Relaxed point defects in SrNaBi6 (Fm-3m)

Each is one defect in a periodic cell, named by the atoms that it adds and removes. Nearby atoms may have rearranged, and its site needn't be the most stable one. Unless it was free, the lattice is the bulk crystal's, which may come from another functional.

One interstitial H atom (Bi24HNa4Sr4), relaxed in r2SCAN+rVV10 with the lattice free:
33
Lattice="-0.0025 0.0414 -9.9737 9.9259 0.0025 0.0026 -0.0026 -9.9737 0.0415" pbc="T T T"
Sr 9.885 0.017 -9.967
Na 9.854 -4.949 -9.937
Bi 7.419 -2.46 -9.865
Na 5.026 0.026 -9.92
Bi 7.454 -7.45 -9.845
Bi 9.9 -7.466 -7.457
Bi 2.433 -4.999 -7.545
Bi 4.834 -2.473 -7.461
Bi 2.48 0.016 -7.51
Bi 5 -7.461 -7.441
Bi 7.419 -4.877 -7.448
Bi 0.049 -2.454 -7.443
Bi 7.454 -0.001 -7.399
Bi 2.545 -7.29 -5.113
Bi 7.439 -7.483 -4.959
Sr 9.885 -4.978 -4.972
Na 5.026 -4.931 -4.962
Bi 2.48 -2.522 -4.973
Bi 7.454 -2.41 -4.99
Na 0.118 -9.893 -4.866
Sr 4.875 -9.927 -4.901
H 2.528 -9.076 -4.049
Bi 2.465 -5.095 -2.474
Bi 7.457 -4.898 -2.465
Bi 5.003 -2.494 -2.476
Bi 9.902 -2.51 -2.48
Bi 7.442 -0.012 -2.498
Bi 5.106 -7.469 -2.443
Bi 9.789 -7.431 -2.404
Bi 2.547 -0.166 -2.305
Bi 2.465 -7.5 -0.068
Sr 4.987 -5.011 0.015
Bi 2.436 -2.598 -0.014
